Relaxed surfaces of LaWN3 (R3c)

Miller indices refer to the conventional cell with roughly a = 5.7 Å, c = 13.8 Å. A slab's termination, or an adsorbate's site, needn't be the most stable one. Unless it was free, the lattice is the bulk crystal's, which may come from another functional.

A (11-20) slab (8 La, 24 N and 8 W atoms), relaxed in r2SCAN with the first 16 atoms held:
40
Lattice="5.6834 0 0 0.0058 8.0355 0 0 0 27.2848" pbc="T T F"
N 2.804 1.985 11.943
W 3.04 0.14 12.222
La 0.176 2.132 12.222
W 3.043 4.158 12.222
La 0.179 6.15 12.222
N 2.807 6.003 12.501
N 1.245 0.17 13.5
N 4.369 3.793 13.505
N 4.087 0.17 13.784
N 1.527 3.793 13.78
N 5.649 6.003 14.783
W 0.199 0.14 15.063
La 3.017 2.132 15.063
W 0.201 4.158 15.063
La 3.02 6.15 15.063
N 5.646 1.985 15.342
N 1.929 0.066 8.28
N 1.95 4.012 8.433
N 5.623 6.036 9.13
La 3.143 6.078 9.347
W 0.499 8.03 9.323
N 5.663 2.038 9.392
W 0.454 4.074 9.391
La 3.154 2.042 9.461
N 4.027 4.134 10.628
N 4.175 7.903 10.757
N 1.35 7.875 10.9
N 1.189 4.168 11.062
N 4.03 4.168 16.222
N 4.191 7.875 16.385
N 1.334 7.903 16.527
N 1.186 4.134 16.657
La 0.312 2.042 17.824
N 2.822 2.038 17.892
W 3.295 4.074 17.894
La 0.301 6.078 17.938
W 3.341 8.03 17.962
N 2.782 6.036 18.155
N 4.792 4.012 18.852
N 4.771 0.066 19.005

A (02-21) slab (10 La, 30 N and 10 W atoms), relaxed in r2SCAN with the first 17 atoms held:
50
Lattice="5.6805 0 0 -2.8402 9.427 0 0 0 27.5596" pbc="T T F"
W 2.84 4.525 11.872
N 4.398 2.998 12.189
N -0.279 7.669 12.431
La 2.84 7.924 12.473
N 1.562 2.914 12.664
W 0 1.954 13.084
N 4.123 0.427 13.4
N 3.119 5.098 13.642
La 0 5.353 13.684
N 1.278 0.343 13.876
W 0 8.811 14.295
N 1.557 7.283 14.611
N -0.279 2.527 14.853
La 2.84 2.783 14.895
N -1.278 7.199 15.087
W 2.84 6.24 15.506
N 1.283 4.713 15.822
N 3.176 3.838 7.451
N 1.164 1.39 8.522
W 2.782 2.441 8.513
La 2.8 5.788 8.797
N 0.344 5.787 9.025
N 4.204 1.376 9.115
W 0.122 0.163 9.554
N -1.521 8.081 9.706
N 2.459 3.448 10.036
La -0.033 3.552 10.042
N 1.426 8.219 10.09
W 0.035 6.995 10.391
N -1.553 5.535 11.002
N 0.332 0.814 11.238
La 2.897 0.882 11.323
N 1.327 5.571 11.507
La 0.018 0.287 16.04
N 0.288 9.257 16.116
N 4.11 4.706 16.414
W -0.015 3.697 16.764
N 1.595 2.103 17.044
N 2.497 6.964 17.304
La -0.043 7.195 17.274
N 4.497 1.995 17.472
W 2.857 1.179 18.124
N -1.5 9.137 18.492
N 0.283 4.153 18.554
La 2.804 4.583 18.636
W 2.783 7.945 18.904
N 1.286 9.033 19.034
La 0.059 1.895 19.488
N 2.64 2.176 19.623
N 3.075 6.497 19.96

A (01-12) slab (6 La, 18 N and 6 W atoms), relaxed in r2SCAN with the first 10 atoms held:
30
Lattice="5.6805 0 0 0 5.6834 0 0 0 26.0322" pbc="T T F"
N 4.398 1.527 11.838
N 4.123 4.369 11.838
W 0 0.201 12.203
N 1.562 1.248 12.232
W 2.84 3.043 12.203
N 1.278 4.09 12.232
N 3.119 2.807 14.047
N 5.401 5.649 14.047
La 2.84 0.179 14.194
La 0 3.02 14.194
N 1.461 1.324 7.937
N 1.379 4.165 7.937
N 4.285 1.369 8.223
N 4.236 4.211 8.223
W 0.056 0.135 8.261
W 2.784 2.977 8.261
La 2.854 0.161 10.036
La 5.666 3.003 10.036
N 2.57 2.778 10.076
N 0.271 5.62 10.076
N 1.368 1.518 15.988
N 1.473 4.359 15.988
W 5.666 0.13 16.25
W 2.855 2.972 16.25
N 4.265 1.484 16.283
N 4.256 4.326 16.283
La 2.747 0.152 17.836
La 0.093 2.994 17.836
N 2.603 2.773 18.124
N 0.237 5.614 18.124
